Relaxed point defects in Ge4SeS3 (P-1)

Each is one defect in a periodic cell, named by the atoms that it adds and removes. Nearby atoms may have rearranged, and its site needn't be the most stable one. Unless it was free, the lattice is the bulk crystal's, which may come from another functional.

One S vacancy (Ge32S23Se8), relaxed in r2SCAN+rVV10:
63
Lattice="-11.5448 -0.063 -0.0002 -3.5137 2.8246 -10.6598 -14.968 -11.3961 -0.0016" pbc="T T T"
Ge -24.135 -7.502 -9.439
Ge -18.399 -7.473 -9.414
Ge -21.833 -4.701 -9.383
Ge -16.068 -4.663 -9.35
Ge -19.554 -1.829 -9.414
Ge -13.783 -1.81 -9.426
Ge -11.433 1.027 -9.381
Ge -5.676 1.069 -9.362
S -26.521 -7.951 -9.107
S -20.764 -7.915 -9.097
S -24.222 -5.094 -9.074
S -16.162 -2.243 -9.08
S -10.388 -2.207 -9.103
S -13.824 0.61 -9.115
S -8.056 0.651 -9.068
S -18.454 -5.067 -9.048
S -21.329 -5.101 -7.021
S -15.539 -5.089 -7.005
S -10.925 0.607 -7.024
S -5.133 0.633 -7.011
Se -23.672 -7.892 -6.947
Se -17.894 -7.901 -6.934
Se -13.301 -2.186 -6.94
Se -7.529 -2.158 -6.928
Ge -14.302 0.91 -6.757
Ge -21.165 -7.502 -6.735
Ge -15.385 -7.491 -6.739
Ge -18.967 -4.752 -6.685
Ge -13.167 -4.716 -6.711
Ge -16.566 -1.83 -6.719
Ge -10.793 -1.796 -6.742
Ge -8.556 0.985 -6.704
Ge -15.736 -9.558 -3.959
Ge -13.488 -6.786 -3.969
Ge -16.912 -3.923 -3.98
Ge -11.109 -3.872 -3.98
Ge -14.647 -1.114 -3.954
Ge -8.84 -1.079 -3.986
Ge -21.084 -9.505 -3.845
Ge -19.246 -7.201 -3.842
Se -6.305 -0.652 -3.752
S -24.9 -9.256 -3.696
Se -16.797 -6.481 -3.749
Se -10.983 -6.395 -3.735
S -14.533 -3.531 -3.686
S -8.726 -3.498 -3.695
Se -12.13 -0.752 -3.733
S -21.956 -9.259 -1.635
S -16.295 -9.225 -1.623
S -19.672 -6.427 -1.622
S -13.898 -6.377 -1.607
S -11.603 -3.563 -1.618
S -5.827 -3.527 -1.623
S -9.257 -0.7 -1.622
S -3.525 -0.576 -1.616
Ge -18.726 -9.534 -1.509
Ge -24.362 -9.686 -1.364
Ge -8.21 -3.919 -1.359
Ge -16.275 -6.822 -1.273
Ge -10.491 -6.793 -1.25
Ge -13.999 -3.959 -1.338
Ge -11.642 -1.153 -1.261
Ge -5.868 -1.099 -1.275

One Se vacancy (Ge32S24Se7), relaxed in r2SCAN+rVV10:
63
Lattice="-11.5448 -0.063 -0.0002 -3.5137 2.8246 -10.6598 -14.968 -11.3961 -0.0016" pbc="T T T"
Ge -24.13 -7.495 -9.374
Ge -21.828 -4.692 -9.352
Ge -16.059 -4.661 -9.358
Ge -19.536 -1.85 -9.397
Ge -13.796 -1.805 -9.386
Ge -11.433 1.023 -9.366
Ge -5.648 1.039 -9.348
Ge -18.168 -7.647 -9.178
S -26.51 -7.965 -9.055
S -18.398 -5.203 -9.055
S -16.164 -2.227 -9.066
S -10.374 -2.215 -9.066
S -13.817 0.635 -9.05
S -8.042 0.628 -9.065
S -20.597 -7.956 -9.035
S -24.228 -5.096 -9.037
S -21.293 -5.124 -7.015
S -15.604 -5.123 -7.016
S -10.904 0.593 -7.015
S -5.106 0.693 -7.001
Se -23.632 -7.917 -6.912
Ge -15.87 -7.537 -6.856
Se -19.031 -2.267 -6.921
Se -13.309 -2.193 -6.919
Ge -2.816 1.447 -6.845
Ge -21.113 -7.522 -6.712
Ge -18.908 -4.807 -6.73
Ge -13.213 -4.747 -6.679
Ge -16.515 -1.802 -6.701
Ge -10.788 -1.803 -6.706
Ge -8.538 0.947 -6.707
Ge -13.47 -6.834 -3.973
Ge -16.881 -3.91 -3.973
Ge -14.623 -1.135 -3.974
Ge -8.859 -1.124 -3.96
Ge -21.479 -9.589 -3.941
Ge -15.69 -9.56 -3.949
Ge -19.278 -6.811 -3.919
Ge -11.102 -3.881 -3.948
Se -16.766 -6.445 -3.777
S -19.107 -9.208 -3.672
Se -10.967 -6.411 -3.734
S -14.51 -3.542 -3.684
S -8.728 -3.529 -3.664
Se -12.12 -0.757 -3.74
Se -6.353 -0.719 -3.739
S -24.861 -9.283 -3.645
S -21.962 -9.28 -1.576
S -16.183 -9.253 -1.59
S -19.662 -6.418 -1.556
S -13.894 -6.388 -1.615
S -11.597 -3.559 -1.591
S -5.817 -3.54 -1.61
S -9.266 -0.716 -1.597
S -3.488 -0.671 -1.606
Ge -24.359 -9.701 -1.284
Ge -18.562 -9.653 -1.322
Ge -16.26 -6.847 -1.285
Ge -13.989 -3.965 -1.33
Ge -8.209 -3.931 -1.309
Ge -5.861 -1.124 -1.263
Ge -10.494 -6.802 -1.245
Ge -11.646 -1.129 -1.245
